Relaxed structures from a DFT study of self-trapped holes (a peroxide at charge +2) in amorphous In-Ga-Zn oxide (In:Ga:Zn = 2:1:1)

They can include metastable forms and reference structures, such as a clean host or a free molecule. Learned potentials proposed many of the starting structures, and made any amorphous part.

A periodic cell (Ga18In36O99Zn18), relaxed in r2SCAN:
171
Lattice="12.996 0 0 0 12.996 0 0 0 12.996" pbc="T T T"
O 2.912 5.851 0.041
O 10.412 2.279 0.129
O 3.363 2.639 0.228
Zn 4.366 11.489 0.243
O 10.914 12.518 0.229
In 10.344 6.431 0.427
In 7.236 8.64 0.431
O 6.722 2.814 0.461
O 8.298 12.833 0.602
O 5.377 0.09 0.702
In 12.02 3.565 1.003
In 4.713 6.608 1.075
O 1.074 10.373 1.11
Zn 8.543 3.662 1.249
O 8.933 7.736 1.218
O 1.938 0.517 1.34
Ga 9.836 0.668 1.314
Ga 2.577 8.942 1.363
Zn 2.552 4.21 1.467
O 0.64 4.937 1.515
O 6.693 10.283 1.642
O 10.329 4.707 1.771
O 1.187 7.72 1.797
O 3.632 10.499 1.797
Zn 6.861 12.172 1.83
In 3.908 1.243 1.9
Zn 5.767 3.949 1.851
O 11.522 7.266 2.069
O 6.405 7.459 2.296
In 12.749 9.225 2.326
O 8.906 2.034 2.39
O 4.227 5.057 2.393
O 10.896 10.082 2.417
O 3.748 7.942 2.469
In 1.958 11.793 2.484
O 7.376 4.505 2.74
In 5.238 9.399 2.794
O 12.001 2.568 2.875
O 2.576 2.851 2.936
In 9.832 8.368 2.936
O 10.562 0.208 2.969
O 5.322 2.407 2.992
In 0.183 6.307 3.176
Ga 7.201 6.223 3.375
Zn 11.385 11.595 3.494
O 3.527 12.831 3.454
Ga 10.12 4.985 3.576
O 6.871 12.945 3.59
In 7.244 2.02 3.664
In 0.825 2.201 3.722
O 0.448 11.011 3.654
Ga 10.472 1.898 3.77
O 8.994 6.435 3.916
Zn 3.752 6.33 3.97
Zn 4.028 3.204 4.22
O 9.544 3.468 4.431
O 11.73 5.347 4.364
O 1.84 6.004 4.42
O 12.957 8.195 4.368
O 5.879 10.065 4.65
O 1.082 0.551 4.946
O 9.696 8.838 4.92
O 6.326 6.471 5.005
Ga 6.664 11.765 5.001
Ga 2.997 0.325 5.137
O 3.672 7.812 5.289
O 4.133 4.74 5.372
O 11.447 11.306 5.445
O 0.626 3.297 5.478
O 10.647 1.395 5.601
O 8.372 11.559 5.573
O 3.808 1.878 5.651
O 7.018 2.733 5.662
Zn 8.92 7.051 5.827
In 1.652 7.844 5.779
In 11.615 9.102 5.758
In 0.525 11.627 5.8
In 5.547 8.379 5.92
In 2.079 4.621 6.044
O 2.664 11.757 6.065
Zn 9.995 12.574 6.084
Ga 11.837 5.48 6.196
In 6.109 4.787 6.266
O 5.54 12.56 6.253
Zn 12.329 2.201 6.402
Zn 8.857 9.957 6.404
In 9.178 3.168 6.465
O 10.753 6.924 6.583
O 0.647 9.541 6.635
O 0.489 6.133 6.724
O 7.609 8.392 6.652
In 5.572 1.618 6.85
O 8.17 5.069 6.949
O 11.189 3.961 6.997
O 4.672 9.456 7.537
In 4.179 11.514 7.476
O 10.52 9.554 7.552
O 9.58 12.271 7.944
O 5.393 3.82 8.015
O 12.881 11.791 8.025
O 2.351 4.614 8.112
O 2.19 7.793 8.099
O 5.609 7.035 8.156
O 4.06 1.229 8.339
O 12.659 1.864 8.269
Zn 10.572 7.775 8.309
O 9.605 2.425 8.353
Ga 7.247 7.929 8.392
O 6.986 1.376 8.483
In 1.349 10.022 8.588
Ga 3.921 8.199 8.712
Ga 11.302 3.161 8.806
Zn 8.594 5.242 8.832
In 0.96 6.147 8.782
In 3.398 3.057 8.941
In 11.034 11.164 8.917
O 2.428 11.873 8.864
In 0.867 0.366 9.131
O 8.844 7.189 9.066
In 8.881 0.658 9.305
Zn 5.377 5.427 9.265
O 5.264 11.749 9.294
O 12.495 4.638 9.402
O 12.104 7.27 9.513
O 7.545 9.297 9.519
Zn 5.462 0.603 9.552
Zn 6.98 2.918 9.677
O 3.2 9.511 9.927
O 9.973 4.628 10.016
O 7.063 4.83 10.118
O 1.921 2.152 10.298
O 0.11 9.987 10.265
O 4.181 7.174 10.407
O 10.389 9.677 10.423
Zn 3.622 11.437 10.392
O 4.11 4.384 10.514
Ga 11.303 5.809 10.535
In 6.685 10.791 10.544
O 10.48 12.63 10.48
O 11.383 2.601 10.667
Ga 8.865 8.44 10.759
In 0.459 3.601 10.937
O 1.406 5.696 10.873
Ga 11.861 8.617 10.901
O 7.703 12.539 10.89
O 5.636 1.882 10.956
O 8.417 2.145 10.958
Ga 3.207 5.834 11.226
O 0.438 12.913 11.171
Ga 9.745 3.303 11.474
O 10.38 7.279 11.457
Ga 4.14 8.787 11.551
O 7.621 7.351 11.685
O 5.029 10.464 11.704
In 11.692 0.851 11.816
Ga 7.388 5.569 11.82
O 8.236 9.916 12.003
In 1.174 10.401 12.027
In 9.427 11.6 12.051
O 2.767 11.958 12.058
In 4.995 3.387 12.205
In 1.937 1.016 12.314
O 11.987 5.259 12.271
In 7.031 1.028 12.374
O 12.817 8.379 12.421
O 8.897 4.715 12.542
O 2.558 8.782 12.503
O 0.292 2.453 12.676
O 5.822 5.255 12.785
O 5.232 8.202 12.925
In 0.789 6.593 12.972

A periodic cell (Ga18In36O99Zn18, charge +2), relaxed in r2SCAN:
171
Lattice="12.996 0 0 0 12.996 0 0 0 12.996" pbc="T T T"
O 5.254 8.263 0.026
O 10.428 2.223 0.175
Zn 4.357 11.579 0.174
O 10.919 12.44 0.248
O 3.37 2.742 0.318
In 10.278 6.335 0.416
O 6.681 2.831 0.498
In 7.274 8.635 0.492
O 8.297 12.8 0.586
O 5.399 0.107 0.741
O 0.958 10.515 0.975
In 12.037 3.495 1.116
In 4.69 6.634 1.137
O 2.065 0.485 1.294
Zn 8.524 3.608 1.286
O 8.938 7.695 1.253
Ga 2.494 9.02 1.256
Ga 9.837 0.589 1.351
O 0.68 4.916 1.525
In 12.46 9.108 1.478
Zn 2.526 4.155 1.663
O 1.129 7.785 1.673
O 6.66 10.286 1.656
O 3.571 10.572 1.69
O 10.339 4.633 1.786
Zn 5.728 3.928 1.935
Zn 6.885 12.159 1.852
In 3.944 1.214 2
O 11.486 7.188 2.001
O 6.376 7.461 2.33
O 10.884 10.039 2.338
O 8.898 1.967 2.395
O 4.18 5.058 2.409
O 3.658 8.035 2.413
In 1.941 11.8 2.483
O 7.378 4.486 2.732
In 5.155 9.446 2.769
O 12.052 2.451 2.942
O 10.543 0.117 3.005
In 9.864 8.318 2.965
O 5.328 2.39 3.095
O 2.596 2.768 3.087
In 0.178 6.394 3.162
Ga 7.21 6.201 3.36
Zn 11.511 11.514 3.44
Ga 10.119 4.936 3.589
O 3.476 12.823 3.563
O 6.867 12.914 3.613
In 7.275 1.99 3.709
O 0.471 11.204 3.715
Ga 10.478 1.819 3.791
In 0.843 2.131 3.89
O 8.998 6.399 3.925
Zn 3.79 6.248 4.047
O 11.739 5.331 4.328
Zn 4.051 3.075 4.4
O 9.545 3.408 4.417
O 1.853 5.959 4.368
O 12.939 8.122 4.395
O 5.797 10.043 4.671
O 6.254 6.388 4.945
O 9.689 8.837 4.914
Ga 6.662 11.719 5.002
Ga 3.051 0.223 5.301
O 1.151 0.609 5.265
O 3.652 7.764 5.343
O 0.566 3.342 5.544
O 4.132 4.676 5.459
O 11.451 11.295 5.453
O 10.626 1.366 5.632
O 7.05 2.668 5.703
In 1.603 7.832 5.678
In 11.613 9.099 5.695
O 8.336 11.521 5.656
Zn 8.963 7.007 5.827
In 5.605 8.251 5.833
In 0.533 11.639 5.81
O 3.838 1.786 5.87
In 2.055 4.643 6.053
Zn 9.994 12.523 6.062
Ga 11.843 5.454 6.16
O 2.697 11.632 6.212
O 5.515 12.502 6.263
Zn 12.267 2.222 6.432
In 6.079 4.843 6.411
Zn 8.869 9.909 6.428
In 9.159 3.128 6.457
O 10.77 6.906 6.575
O 7.647 8.321 6.618
O 0.585 9.543 6.554
O 0.491 6.126 6.707
In 5.657 1.553 6.889
O 11.142 3.973 7.011
O 8.166 5.001 6.959
In 4.319 11.2 7.401
O 4.956 9.183 7.632
O 10.575 9.563 7.572
O 5.862 6.594 7.967
O 9.649 12.3 7.96
O 5.314 3.572 8.083
O 2.346 4.668 8.124
O 2.023 7.845 8.182
O 0.057 11.804 8.181
O 12.553 1.913 8.299
Ga 7.241 7.797 8.335
Zn 10.573 7.766 8.287
O 9.534 2.451 8.393
O 6.985 1.328 8.518
In 1.012 9.865 8.537
O 3.905 1.143 8.68
Ga 3.676 8.438 8.706
O 2.897 0.064 8.768
Ga 11.22 3.215 8.844
Zn 8.603 5.195 8.832
In 0.888 6.125 8.773
In 3.345 3.159 9.04
In 11.031 11.164 8.962
O 8.875 7.143 9.065
O 2.978 10.191 9.137
In 0.802 0.569 9.184
O 5.338 11.726 9.181
In 8.924 0.652 9.334
Zn 5.447 5.292 9.268
O 12.449 4.664 9.416
O 12.089 7.316 9.543
O 7.461 9.149 9.517
Zn 5.641 0.518 9.677
Zn 7.018 2.872 9.73
O 9.967 4.582 10.044
O 7.101 4.765 10.173
O 4.034 7.556 10.34
Zn 3.671 11.653 10.26
O 1.858 2.319 10.381
O 0.06 9.993 10.383
O 4.129 4.561 10.535
Ga 11.258 5.829 10.528
O 10.329 9.674 10.465
In 6.704 10.726 10.489
O 10.479 12.618 10.526
O 11.379 2.572 10.702
Ga 8.815 8.373 10.74
O 1.401 5.757 10.861
Ga 11.803 8.627 10.947
O 7.61 12.543 10.859
O 5.595 1.919 10.983
O 8.423 2.097 11.015
In 0.34 3.688 11.043
Ga 3.2 6.036 11.151
O 0.479 12.919 11.215
Ga 9.753 3.263 11.527
O 10.326 7.234 11.465
O 4.933 10.519 11.546
O 7.6 7.326 11.737
Ga 4.195 8.852 11.722
In 11.69 0.838 11.894
Ga 7.385 5.545 11.865
In 1.2 10.887 11.937
O 2.907 12.234 11.904
O 8.168 9.906 11.983
In 9.394 11.571 12.059
In 4.985 3.459 12.24
O 12.006 5.202 12.238
In 2.018 1.207 12.348
O 2.501 9.103 12.345
In 7.011 1.044 12.428
O 12.627 8.245 12.517
O 8.896 4.678 12.577
O 0.263 2.423 12.732
O 5.81 5.301 12.822
O 2.952 6.136 12.946
In 0.787 6.492 12.954

A periodic cell (Ga18In36O99Zn18, charge +2), relaxed in HSE06:
171
Lattice="12.996 0 0 0 12.996 0 0 0 12.996" pbc="T T T"
O 5.275 8.235 0.002
O 10.426 2.23 0.198
Zn 4.328 11.579 0.152
O 10.882 12.46 0.241
O 3.372 2.741 0.323
In 10.283 6.341 0.421
O 6.659 2.833 0.498
In 7.29 8.626 0.459
O 8.283 12.842 0.588
O 5.384 0.103 0.719
O 0.955 10.52 0.962
In 12.042 3.505 1.128
In 4.701 6.625 1.126
O 8.957 7.721 1.24
O 2.1 0.465 1.265
Zn 8.518 3.629 1.316
Ga 2.502 9.01 1.254
Ga 9.831 0.626 1.354
In 12.469 9.108 1.443
O 0.682 4.93 1.538
O 6.665 10.255 1.614
Zn 2.527 4.146 1.681
O 1.127 7.797 1.679
O 3.573 10.56 1.687
O 10.356 4.654 1.792
Zn 6.862 12.125 1.797
In 3.948 1.214 1.99
Zn 5.742 3.922 1.968
O 11.492 7.205 2.004
O 6.376 7.469 2.323
O 10.926 10.046 2.329
O 8.88 1.98 2.425
O 4.183 5.063 2.404
O 3.674 8.027 2.394
In 1.961 11.798 2.462
O 7.383 4.544 2.708
In 5.176 9.423 2.732
O 12.078 2.465 2.95
In 9.885 8.348 2.937
O 10.557 0.158 2.995
O 5.339 2.369 3.094
O 2.599 2.754 3.099
In 0.176 6.422 3.177
Ga 7.207 6.227 3.371
Zn 11.533 11.548 3.415
O 3.478 12.823 3.542
Ga 10.128 4.967 3.594
O 6.829 12.824 3.574
In 7.253 1.854 3.696
O 0.495 11.235 3.697
Ga 10.492 1.853 3.799
In 0.849 2.14 3.913
O 9.001 6.435 3.91
Zn 3.763 6.253 4.043
O 11.744 5.369 4.34
Zn 4.063 3.062 4.409
O 9.605 3.443 4.434
O 1.836 5.964 4.387
O 12.952 8.128 4.436
O 5.806 10.007 4.635
O 9.727 8.881 4.882
O 6.253 6.407 4.962
Ga 6.669 11.671 4.993
O 1.188 0.606 5.249
Ga 3.075 0.217 5.282
O 3.634 7.756 5.361
O 11.49 11.328 5.442
O 4.12 4.671 5.466
O 10.633 1.375 5.63
O 0.589 3.327 5.566
O 8.352 11.524 5.627
O 7.15 2.476 5.67
In 1.596 7.829 5.717
In 11.637 9.157 5.681
Zn 9.002 7.136 5.762
In 5.586 8.261 5.82
In 0.57 11.647 5.778
O 3.91 1.747 5.856
In 2.038 4.66 6.063
Zn 10.007 12.535 6.068
Ga 11.817 5.466 6.174
O 2.72 11.651 6.223
O 5.553 12.454 6.275
Zn 8.885 9.933 6.435
Zn 12.247 2.258 6.461
In 9.144 3.095 6.452
In 6.021 4.909 6.464
O 10.737 6.901 6.589
O 7.64 8.346 6.611
O 0.607 9.578 6.558
O 0.471 6.122 6.726
In 5.712 1.516 6.867
O 11.127 3.981 7.027
O 8.067 4.863 7.016
In 4.329 11.191 7.404
O 10.593 9.573 7.54
O 4.936 9.175 7.618
O 5.861 6.6 7.992
O 9.621 12.281 7.965
O 5.284 3.576 8.082
O 2.332 4.663 8.124
O 2.002 7.842 8.181
O 0.024 11.799 8.233
O 12.552 1.917 8.322
Ga 7.243 7.807 8.325
Zn 10.578 7.785 8.291
O 9.551 2.413 8.388
O 6.971 1.327 8.533
In 1.004 9.886 8.541
O 3.843 1.144 8.689
Ga 3.653 8.437 8.697
O 2.86 0.091 8.813
Zn 8.598 5.193 8.836
In 0.878 6.11 8.784
Ga 11.206 3.209 8.862
In 3.33 3.165 9.047
In 11.008 11.163 8.958
O 8.867 7.144 9.05
O 2.972 10.191 9.106
In 0.776 0.568 9.207
O 5.325 11.739 9.184
In 8.913 0.644 9.334
Zn 5.456 5.274 9.291
O 12.447 4.648 9.437
O 12.088 7.288 9.542
O 7.449 9.148 9.521
Zn 5.592 0.546 9.662
Zn 7.019 2.865 9.75
O 9.968 4.57 10.046
O 7.104 4.758 10.191
Zn 3.658 11.634 10.248
O 4.007 7.564 10.332
O 1.852 2.335 10.407
O 10.361 9.613 10.389
O 0.107 9.955 10.407
O 4.113 4.561 10.543
Ga 11.258 5.811 10.541
In 6.701 10.732 10.477
O 10.457 12.602 10.529
O 11.366 2.565 10.725
Ga 8.829 8.37 10.724
O 1.394 5.751 10.867
Ga 11.827 8.601 10.935
O 7.599 12.54 10.87
O 5.587 1.93 10.994
O 8.423 2.087 11.025
In 0.329 3.681 11.057
Ga 3.186 6.039 11.148
O 0.458 12.931 11.231
Ga 9.743 3.26 11.541
O 10.333 7.217 11.47
O 4.937 10.505 11.531
O 7.627 7.321 11.733
Ga 4.201 8.841 11.723
In 11.672 0.836 11.898
Ga 7.389 5.543 11.873
In 1.206 10.887 11.941
O 2.885 12.229 11.881
O 8.202 9.914 11.959
In 9.347 11.621 12.072
In 4.975 3.465 12.249
O 12.01 5.194 12.249
In 2.002 1.214 12.347
In 6.991 1.061 12.426
O 2.52 9.117 12.356
O 12.627 8.212 12.516
O 8.897 4.676 12.587
O 0.254 2.429 12.746
O 5.804 5.301 12.807
O 2.95 6.165 12.939
In 0.791 6.48 12.97

A periodic cell (Ga18In36O99Zn18), relaxed in r2SCAN:
171
Lattice="12.996 0 0 0 12.996 0 0 0 12.996" pbc="T T T"
O 2.889 5.877 0.041
O 10.425 2.257 0.13
O 10.933 12.482 0.236
O 3.379 2.695 0.277
Zn 4.44 11.496 0.276
In 10.241 6.375 0.408
In 7.188 8.647 0.445
O 6.733 2.813 0.483
O 8.31 12.794 0.615
O 5.396 0.123 0.767
In 12.015 3.547 1.037
O 0.931 10.514 1.01
In 4.674 6.633 1.076
O 8.899 7.752 1.24
O 1.969 0.531 1.313
Ga 9.848 0.606 1.348
Zn 8.537 3.622 1.261
Ga 2.483 9.008 1.315
Zn 2.542 4.229 1.528
In 12.429 9.11 1.458
O 0.626 4.938 1.561
O 6.535 10.316 1.58
O 1.098 7.779 1.708
O 10.305 4.667 1.775
O 3.528 10.561 1.798
Zn 5.757 3.963 1.865
Zn 6.876 12.173 1.865
In 3.9 1.246 1.956
O 11.456 7.218 2.026
O 6.353 7.474 2.316
O 10.871 10.058 2.343
O 8.914 1.989 2.397
O 4.216 5.081 2.403
O 3.659 7.987 2.406
In 1.892 11.832 2.487
O 7.372 4.505 2.748
In 5.136 9.42 2.803
O 12.002 2.507 2.883
O 10.558 0.131 3
O 5.318 2.425 3.022
O 2.565 2.863 2.986
In 9.833 8.343 2.973
In 0.176 6.444 3.213
Ga 7.194 6.231 3.371
Zn 11.504 11.517 3.47
Ga 10.117 4.957 3.582
O 3.375 12.936 3.551
O 6.866 12.956 3.612
In 7.252 2.032 3.677
Ga 10.479 1.834 3.79
In 0.81 2.279 3.802
O 0.458 11.255 3.772
O 8.991 6.417 3.914
Zn 3.749 6.337 3.973
Zn 4.035 3.216 4.258
O 11.727 5.364 4.334
O 9.545 3.428 4.426
O 1.855 6.009 4.405
O 12.99 8.153 4.498
O 5.864 10.079 4.628
O 9.716 8.809 4.943
O 6.348 6.467 5.016
Ga 6.656 11.769 5.016
O 3.692 7.848 5.245
Ga 2.898 0.419 5.25
O 0.956 0.752 5.264
O 4.152 4.77 5.385
O 0.556 3.438 5.505
O 11.418 11.265 5.47
O 10.661 1.364 5.623
O 8.357 11.524 5.58
O 3.773 1.948 5.734
O 7.016 2.726 5.675
Zn 8.943 7.004 5.846
In 1.671 7.871 5.802
In 11.647 9.09 5.77
In 5.574 8.38 5.895
In 0.488 11.663 5.878
In 2.1 4.66 6.06
O 2.628 11.835 6.145
Zn 9.981 12.542 6.07
Ga 11.885 5.421 6.173
In 6.133 4.771 6.266
O 5.537 12.578 6.26
Zn 12.464 2.055 6.391
Zn 8.877 9.931 6.41
In 9.222 3.143 6.471
O 10.761 6.847 6.601
O 0.507 6.129 6.743
O 7.62 8.369 6.655
O 0.683 9.58 6.697
In 5.574 1.625 6.878
O 11.198 3.93 6.998
O 8.181 5.043 6.958
O 4.689 9.449 7.504
In 4.19 11.502 7.47
O 10.529 9.515 7.574
O 9.552 12.255 7.947
O 5.391 3.814 8.017
O 2.365 4.617 8.136
O 2.218 7.776 8.106
O 12.867 11.787 8.105
O 5.611 7.04 8.197
O 12.707 1.852 8.289
Zn 10.582 7.722 8.299
O 4.066 1.218 8.38
O 9.62 2.406 8.37
Ga 7.262 7.921 8.397
O 6.995 1.385 8.505
In 1.375 10.004 8.641
Ga 3.955 8.189 8.7
Ga 11.329 3.135 8.775
Zn 8.597 5.217 8.84
In 0.963 6.145 8.788
In 3.4 3.052 8.944
In 11.003 11.153 8.911
O 2.428 11.876 8.924
O 8.846 7.165 9.075
In 0.892 0.359 9.166
In 8.889 0.652 9.318
Zn 5.375 5.41 9.265
O 5.329 11.743 9.255
O 12.477 4.645 9.394
O 12.117 7.282 9.549
O 7.584 9.289 9.523
Zn 5.486 0.596 9.572
Zn 6.994 2.908 9.71
O 3.27 9.542 9.877
O 9.96 4.609 10.043
O 7.053 4.818 10.136
O 1.906 2.159 10.32
O 4.135 7.185 10.427
O 0.193 9.944 10.371
Zn 3.714 11.47 10.376
O 4.112 4.374 10.529
Ga 11.284 5.805 10.536
O 10.408 9.699 10.474
In 6.707 10.773 10.548
O 10.501 12.634 10.489
O 11.4 2.571 10.653
Ga 8.865 8.418 10.78
In 0.415 3.601 10.937
O 1.388 5.681 10.89
Ga 11.886 8.638 10.903
O 7.714 12.529 10.905
O 5.642 1.862 10.991
O 8.423 2.132 10.983
Ga 3.198 5.825 11.226
O 0.486 12.86 11.249
O 10.335 7.248 11.448
Ga 9.762 3.285 11.48
Ga 4.08 8.822 11.545
O 7.595 7.348 11.708
O 5.039 10.482 11.702
In 11.71 0.844 11.848
Ga 7.367 5.566 11.833
O 8.236 9.898 12.022
In 1.255 10.829 11.965
In 9.437 11.584 12.042
O 2.943 12.163 12.023
In 5.013 3.389 12.22
In 2.016 1.135 12.328
O 11.966 5.206 12.264
In 7.044 1.017 12.408
O 12.617 8.224 12.517
O 2.48 9.001 12.451
O 8.877 4.705 12.554
O 0.287 2.448 12.682
O 5.811 5.258 12.818
O 5.177 8.215 12.908
In 0.758 6.47 12.976

A periodic cell (Ga18In36O99Zn18), relaxed in HSE06:
171
Lattice="12.996 0 0 0 12.996 0 0 0 12.996" pbc="T T T"
O 2.886 5.906 0.033
O 10.421 2.262 0.156
Zn 4.404 11.507 0.241
O 10.898 12.501 0.231
O 3.384 2.698 0.271
In 10.241 6.378 0.415
In 7.206 8.646 0.433
O 6.71 2.823 0.477
O 8.295 12.838 0.619
O 5.384 0.114 0.753
In 12.019 3.553 1.047
O 0.923 10.519 0.997
In 4.682 6.638 1.069
O 8.914 7.767 1.243
O 2.005 0.499 1.272
Zn 8.526 3.639 1.288
Ga 2.494 9.001 1.314
Ga 9.842 0.644 1.351
In 12.437 9.104 1.43
Zn 2.541 4.226 1.54
O 0.626 4.948 1.569
O 6.569 10.293 1.584
O 1.099 7.791 1.715
O 10.315 4.681 1.781
O 3.531 10.556 1.787
Zn 6.86 12.162 1.844
In 3.896 1.242 1.938
Zn 5.755 3.964 1.882
O 11.466 7.226 2.027
O 6.356 7.473 2.312
O 10.91 10.05 2.346
O 8.889 1.999 2.435
O 4.211 5.089 2.386
O 3.676 7.993 2.397
In 1.903 11.827 2.468
O 7.366 4.532 2.738
In 5.154 9.414 2.777
O 12.014 2.52 2.892
O 10.569 0.162 2.987
O 5.313 2.41 3.007
O 2.55 2.839 2.982
In 9.855 8.353 2.961
In 0.18 6.468 3.231
Ga 7.193 6.242 3.377
Zn 11.525 11.542 3.446
O 3.372 12.932 3.522
Ga 10.129 4.978 3.588
O 6.847 12.914 3.608
In 7.217 1.969 3.682
Ga 10.481 1.856 3.796
In 0.807 2.279 3.824
O 0.478 11.28 3.759
O 8.991 6.431 3.909
Zn 3.741 6.322 3.983
Zn 4.023 3.18 4.258
O 11.734 5.393 4.347
O 9.582 3.455 4.444
O 1.844 6.011 4.419
O 0.009 8.151 4.545
O 5.858 10.052 4.615
O 9.752 8.809 4.927
O 6.339 6.447 5.023
Ga 6.655 11.738 5.018
Ga 2.91 0.399 5.226
O 0.981 0.742 5.254
O 3.683 7.827 5.266
O 4.138 4.739 5.378
O 0.582 3.423 5.516
O 11.45 11.286 5.459
O 10.651 1.373 5.621
O 8.36 11.517 5.577
O 3.813 1.899 5.716
O 7.004 2.696 5.655
Zn 8.958 7.031 5.829
In 1.676 7.867 5.84
In 11.666 9.135 5.76
In 5.559 8.369 5.893
In 0.515 11.665 5.861
In 2.093 4.673 6.064
O 2.645 11.826 6.135
Zn 9.988 12.541 6.074
In 6.134 4.736 6.244
Ga 11.872 5.431 6.187
O 5.558 12.551 6.276
Zn 12.444 2.094 6.417
Zn 8.878 9.916 6.385
In 9.239 3.149 6.474
O 10.728 6.818 6.634
O 7.608 8.366 6.649
O 0.71 9.601 6.71
O 0.498 6.119 6.759
In 5.582 1.602 6.879
O 11.218 3.918 7.007
O 8.161 4.986 6.974
O 4.679 9.444 7.495
O 10.542 9.523 7.543
In 4.195 11.486 7.46
O 5.382 3.832 7.999
O 9.553 12.266 7.955
O 2.346 4.593 8.128
O 2.217 7.738 8.102
O 12.846 11.773 8.134
O 5.607 7.066 8.23
O 12.695 1.839 8.309
Zn 10.588 7.744 8.307
O 4.084 1.253 8.385
O 9.627 2.399 8.367
Ga 7.256 7.938 8.398
O 7.002 1.393 8.506
In 1.357 10.04 8.65
Ga 3.936 8.191 8.698
Ga 11.323 3.129 8.798
Zn 8.604 5.231 8.844
In 0.961 6.12 8.796
In 10.978 11.147 8.91
O 2.413 11.901 8.9
In 3.402 3.064 8.951
O 8.838 7.179 9.072
In 0.867 0.351 9.176
Zn 5.392 5.405 9.248
O 5.319 11.752 9.248
In 8.887 0.657 9.318
O 12.476 4.625 9.417
O 7.577 9.297 9.531
Zn 5.494 0.608 9.567
O 12.123 7.256 9.555
Zn 7 2.906 9.727
O 3.241 9.55 9.856
O 9.966 4.604 10.052
O 7.061 4.82 10.14
O 1.905 2.165 10.332
Zn 3.701 11.461 10.346
O 4.105 7.212 10.437
O 10.432 9.636 10.406
O 0.217 9.931 10.395
O 4.112 4.39 10.525
In 6.699 10.78 10.535
O 10.468 12.614 10.502
Ga 11.289 5.794 10.555
O 11.386 2.562 10.677
Ga 8.879 8.417 10.772
In 0.414 3.591 10.948
O 1.388 5.659 10.892
Ga 11.909 8.618 10.894
O 7.679 12.538 10.913
O 5.64 1.879 10.996
O 8.427 2.124 10.992
Ga 3.193 5.835 11.224
O 0.465 12.872 11.252
Ga 9.753 3.288 11.493
O 10.341 7.234 11.462
Ga 4.081 8.823 11.547
O 7.619 7.35 11.718
O 5.038 10.475 11.681
In 11.69 0.836 11.847
Ga 7.368 5.569 11.835
O 8.263 9.909 12.011
In 1.261 10.831 11.969
O 2.925 12.166 11.981
In 9.384 11.631 12.066
In 5.004 3.403 12.217
In 2.003 1.141 12.315
O 11.97 5.201 12.28
In 7.022 1.037 12.411
O 12.627 8.199 12.514
O 2.495 9.027 12.458
O 8.873 4.704 12.563
O 0.28 2.453 12.689
O 5.804 5.264 12.802
O 5.193 8.216 12.905
In 0.758 6.455 12.991
